Relaxed structures: Immm Sr2PdO3(101) on C2/m Gd3BiO3(001)

1 cell of Sr2PdO3(101) on 1 of Gd3BiO3(001), with [010] along [010]; the film is strained by −0.4% and −1.5% in the plane and +0.8% along its normal. The learned potential PET-MAD placed the film on the substrate, for up to three pairs of terminations. DFT then relaxed up to 6 Å on each side of the interface, with the rest of the substrate held and the rest of the film rigid, and the same atoms of each slab alone.

The interface (6 Bi, 18 Gd, 39 O, 7 Pd and 14 Sr atoms), relaxed in r2SCAN+rVV10:
84
Lattice="3.9347 0 0 1.9673 6.5978 0 0 0 67.2" pbc="T T F"
Gd 3.936 1.031 6.884
O 1.968 1.95 6.862
Bi 3.935 5.165 7.621
Gd 1.968 2.949 8.833
O 3.936 1.729 9.048
Gd 1.964 6.307 10.103
O 1.967 4.032 10.872
O 3.934 6.43 11.206
Gd 3.935 4.159 12.034
O 3.935 2.176 13.047
Gd 1.967 1.044 13.145
Bi 1.967 5.292 14.338
O 1.967 1.715 15.261
Gd 3.935 2.79 15.584
Gd 1.967 0.069 16.825
O 3.935 1.144 17.148
Bi 1.967 4.165 18.072
Gd 3.935 1.815 19.265
O 1.967 0.683 19.363
Gd 3.935 5.298 20.376
O 3.935 3.002 21.257
O 1.967 5.502 21.508
Gd 1.967 3.206 22.39
O 1.967 1.223 23.403
Gd 3.935 0.091 23.5
Bi 3.935 4.339 24.693
O 3.935 0.762 25.617
Gd 1.967 1.837 25.94
Gd 1.967 5.714 27.181
O 1.967 0.191 27.504
Bi 3.935 3.212 28.428
Gd 1.967 0.862 29.621
O 1.967 6.328 29.718
Gd 1.967 4.345 30.731
O 1.968 2.061 31.576
O 3.935 4.509 31.889
Gd 3.936 2.219 32.709
O 3.936 0.208 33.685
Gd 3.936 5.691 33.917
Bi 1.97 3.311 35.02
O 3.937 6.425 36.022
Gd 3.937 0.942 36.194
Sr 3.939 4.379 37.65
O 3.939 1.867 38.239
Pd 1.972 6.487 38.856
O 3.94 6.411 39.155
O 1.972 4.504 39.31
Sr 1.973 2.139 39.94
Sr 3.941 5.045 41.133
O 3.941 2.679 41.63
Pd 3.941 0.71 42.146
O 1.973 0.748 42.392
O 1.974 5.339 42.774
Sr 1.974 2.978 43.465
Sr 3.941 5.97 44.468
O 3.941 3.612 45.128
O 1.974 1.641 45.676
Pd 3.941 1.64 45.676
O 1.974 6.266 46.225
Sr 1.974 3.908 46.885
Sr 1.974 0.302 47.887
O 3.941 4.542 48.547
O 1.974 2.571 49.095
Pd 3.941 2.569 49.096
O 3.941 0.598 49.644
Sr 1.974 4.838 50.304
Sr 1.974 1.232 51.306
O 3.941 5.472 51.966
O 1.974 3.501 52.514
Pd 3.941 3.499 52.515
O 3.941 1.527 53.064
Sr 1.974 5.768 53.723
Sr 1.974 2.162 54.726
O 3.941 6.402 55.386
Pd 3.942 4.396 55.917
O 1.974 4.503 55.896
O 3.944 2.443 56.451
Sr 3.943 0.095 57.088
Sr 1.975 3.165 58.192
O 1.972 0.764 58.98
O 1.973 5.483 59.226
Pd 3.941 5.29 59.462
O 3.945 3.3 59.747
Sr 3.941 1.059 60.365

The strained slab of Immm Sr2PdO3(101) alone (21 O, 7 Pd and 14 Sr atoms), relaxed in r2SCAN+rVV10:
42
Lattice="3.9347 0 0 1.9673 6.5978 0 0 0 35.84" pbc="T T F"
Sr 3.95 4.071 6.668
O 3.95 1.832 7.259
Pd 1.982 6.432 7.519
O 3.949 6.26 7.816
O 1.982 4.371 8.023
Sr 1.983 1.966 8.814
Sr 3.951 5.028 9.93
O 3.95 2.695 10.598
O 1.983 0.66 11
Pd 3.95 0.739 11.166
O 1.983 5.336 11.643
Sr 1.983 2.969 12.294
Sr 3.95 5.96 13.296
O 3.95 3.603 13.956
O 1.983 1.631 14.505
Pd 3.95 1.63 14.505
O 1.983 6.256 15.054
Sr 1.983 3.898 15.713
Sr 1.983 0.292 16.716
O 3.95 4.532 17.375
O 1.983 2.561 17.924
Pd 3.95 2.56 17.924
O 3.95 0.588 18.473
Sr 1.983 4.828 19.133
Sr 1.983 1.222 20.135
O 3.95 5.462 20.795
O 1.983 3.491 21.343
Pd 3.95 3.489 21.344
O 3.95 1.518 21.892
Sr 1.983 5.758 22.552
Sr 1.983 2.152 23.554
O 3.95 6.392 24.214
Pd 3.951 4.386 24.745
O 1.983 4.493 24.724
O 3.953 2.433 25.28
Sr 3.952 0.085 25.917
Sr 1.984 3.155 27.02
O 1.981 0.754 27.809
O 1.982 5.474 28.055
Pd 3.95 5.28 28.29
O 3.954 3.29 28.575
Sr 3.95 1.05 29.194
